Relaxed surfaces of GaCu3 (Pm-3m)

Miller indices refer to the conventional cell with roughly a = 3.7 Å. A slab's termination, or an adsorbate's site, needn't be the most stable one. Unless it was free, the lattice is the bulk crystal's, which may come from another functional.

A (111) slab (21 Cu and 7 Ga atoms), relaxed in r2SCAN:
28
Lattice="5.1589 0 0 2.5795 4.4677 0 0 0 26.7767" pbc="T T F"
Ga 0 0 6.911
Cu 2.579 0.012 7.119
Cu 1.3 2.228 7.119
Cu 3.859 2.228 7.119
Cu 1.282 0.74 9.197
Cu 3.877 0.74 9.197
Cu 2.579 2.988 9.197
Ga 5.159 2.978 9.164
Ga 2.579 1.489 11.291
Cu 5.159 1.491 11.286
Cu 3.871 3.722 11.286
Cu 6.447 3.722 11.286
Ga 0 0 13.388
Cu 2.579 0 13.388
Cu 1.29 2.234 13.388
Cu 3.869 2.234 13.388
Cu 1.292 0.746 15.49
Cu 3.867 0.746 15.49
Cu 2.579 2.976 15.49
Ga 5.159 2.978 15.485
Ga 2.579 1.489 17.613
Cu 5.159 1.48 17.579
Cu 3.861 3.728 17.579
Cu 6.457 3.728 17.579
Cu 3.88 2.24 19.658
Cu 6.438 2.24 19.658
Cu 5.159 4.455 19.658
Ga 0 0 19.866

A (221) slab (54 Cu and 18 Ga atoms), relaxed in r2SCAN:
72
Lattice="5.1589 0 0 0 15.4767 0 0 0 25.0837" pbc="T T F"
Cu 1.286 1.064 7.277
Cu 3.873 1.064 7.277
Ga 2.579 14.413 7.441
Ga 0 6.809 7.7
Cu 0 14.503 7.74
Cu 2.579 6.847 7.785
Cu 1.278 4.748 8.316
Cu 3.881 4.748 8.316
Cu 1.309 12.438 8.335
Cu 3.85 12.438 8.335
Ga 2.579 2.643 8.687
Ga 0 10.325 8.681
Cu 0 2.604 8.814
Cu 2.579 10.333 8.869
Cu 1.266 8.235 9.406
Cu 3.892 8.235 9.406
Cu 1.296 0.425 9.603
Cu 3.863 0.425 9.603
Ga 2.579 6.056 10.119
Ga 0 13.742 10.126
Cu 2.579 13.768 10.13
Cu 0 6.044 10.184
Cu 1.294 3.868 10.689
Cu 3.865 3.868 10.689
Cu 1.289 11.592 10.728
Cu 3.87 11.592 10.728
Ga 0 1.748 11.338
Cu 2.579 1.762 11.312
Cu 0 9.45 11.288
Ga 2.579 9.434 11.284
Cu 1.295 7.319 11.93
Cu 3.864 7.319 11.93
Cu 1.292 15.063 11.973
Cu 3.867 15.063 11.973
Ga 0 5.159 12.542
Cu 2.579 5.159 12.542
Cu 0 12.897 12.542
Ga 2.579 12.897 12.542
Cu 1.292 10.732 13.111
Cu 3.867 10.732 13.111
Cu 1.295 2.999 13.153
Cu 3.864 2.999 13.153
Ga 0 8.57 13.746
Cu 0 0.868 13.796
Ga 2.579 0.884 13.799
Cu 2.579 8.555 13.771
Cu 1.294 6.449 14.395
Cu 3.865 6.449 14.395
Cu 1.289 14.202 14.355
Cu 3.87 14.202 14.355
Cu 0 4.274 14.9
Ga 2.579 4.262 14.965
Cu 2.579 12.027 14.953
Ga 0 12.053 14.958
Cu 1.296 9.893 15.481
Cu 3.863 9.893 15.481
Cu 1.266 2.082 15.678
Cu 3.892 2.082 15.678
Cu 2.579 15.462 16.214
Cu 0 7.714 16.27
Ga 2.579 7.675 16.396
Ga 0 15.47 16.402
Cu 1.309 13.357 16.749
Cu 3.85 13.357 16.749
Cu 1.278 5.57 16.767
Cu 3.881 5.57 16.767
Cu 2.579 3.471 17.298
Cu 0 11.292 17.343
Ga 0 3.509 17.384
Ga 2.579 11.381 17.642
Cu 1.286 9.254 17.807
Cu 3.873 9.254 17.807

A (211) slab (42 Cu and 14 Ga atoms), relaxed in r2SCAN:
56
Lattice="5.1589 0 0 0 12.6367 0 0 0 24.5647" pbc="T T F"
Cu 1.266 0.297 7.281
Cu 3.893 0.297 7.281
Ga 0 2.39 7.608
Cu 2.579 2.307 7.881
Ga 0 8.681 7.914
Cu 2.579 8.656 8.035
Cu 1.297 10.718 8.439
Cu 3.862 10.718 8.439
Cu 1.287 4.287 8.6
Cu 3.872 4.287 8.6
Ga 2.579 6.346 9.106
Ga 2.579 0.076 9.342
Cu 0 6.387 9.255
Cu 0 0.052 9.402
Cu 1.278 2.141 10.077
Cu 3.881 2.141 10.077
Cu 1.291 8.386 10.106
Cu 3.868 8.386 10.106
Ga 0 10.512 10.709
Cu 2.579 10.523 10.717
Cu 2.579 4.236 10.81
Ga 0 4.258 10.771
Cu 1.3 6.316 11.567
Cu 3.859 6.316 11.567
Cu 1.291 12.622 11.556
Cu 3.868 12.622 11.556
Cu 0 2.106 12.282
Ga 2.579 2.106 12.282
Cu 0 8.424 12.282
Ga 2.579 8.424 12.282
Cu 1.291 4.227 13.009
Cu 3.868 4.227 13.009
Cu 1.3 10.533 12.998
Cu 3.859 10.533 12.998
Cu 2.579 6.326 13.848
Ga 0 12.591 13.793
Cu 2.579 12.613 13.755
Ga 0 6.337 13.856
Cu 1.278 2.071 14.487
Cu 3.881 2.071 14.487
Cu 1.291 8.463 14.459
Cu 3.868 8.463 14.459
Ga 2.579 4.136 15.222
Cu 0 4.16 15.163
Cu 0 10.462 15.31
Ga 2.579 10.503 15.459
Cu 1.287 12.562 15.965
Cu 3.872 12.562 15.965
Cu 1.297 6.131 16.126
Cu 3.862 6.131 16.126
Cu 2.579 8.193 16.529
Cu 2.579 1.905 16.684
Ga 0 8.168 16.651
Ga 0 1.823 16.957
Cu 1.266 3.915 17.284
Cu 3.893 3.915 17.284

A (110) slab (36 Cu and 12 Ga atoms), relaxed in r2SCAN:
48
Lattice="5.1589 0 0 0 7.2958 0 0 0 29.6167" pbc="T T F"
Cu 1.292 5.472 7.33
Cu 3.867 5.472 7.33
Ga 0 0.116 8.183
Ga 0 3.532 8.183
Cu 2.579 0.016 8.372
Cu 2.579 3.632 8.372
Cu 1.27 1.824 9.552
Cu 3.889 1.824 9.552
Cu 1.285 5.472 9.76
Cu 3.873 5.472 9.76
Cu 0 0.029 10.912
Ga 2.579 0.058 10.914
Cu 0 3.619 10.912
Ga 2.579 3.59 10.914
Cu 1.287 1.824 12.235
Cu 3.872 1.824 12.235
Cu 1.292 5.472 12.244
Cu 3.867 5.472 12.244
Ga 0 0.001 13.507
Cu 2.579 0.001 13.517
Ga 0 3.647 13.507
Cu 2.579 3.647 13.517
Cu 1.289 1.824 14.813
Cu 3.87 1.824 14.813
Cu 1.29 5.472 14.804
Cu 3.869 5.472 14.804
Ga 2.579 -0.001 16.11
Cu 0 3.649 16.1
Ga 2.579 3.648 16.11
Cu 0 7.295 16.1
Cu 1.288 1.824 17.373
Cu 3.871 1.824 17.373
Cu 1.293 5.472 17.381
Cu 3.866 5.472 17.381
Ga 0 3.705 18.702
Cu 2.579 3.677 18.705
Ga 0 7.238 18.702
Cu 2.579 7.267 18.705
Cu 1.294 1.824 19.857
Cu 3.865 1.824 19.857
Cu 1.31 5.472 20.065
Cu 3.849 5.472 20.065
Cu 0 3.664 21.245
Cu 0 7.28 21.245
Ga 2.579 3.764 21.434
Ga 2.579 7.18 21.434
Cu 1.287 1.824 22.287
Cu 3.872 1.824 22.287
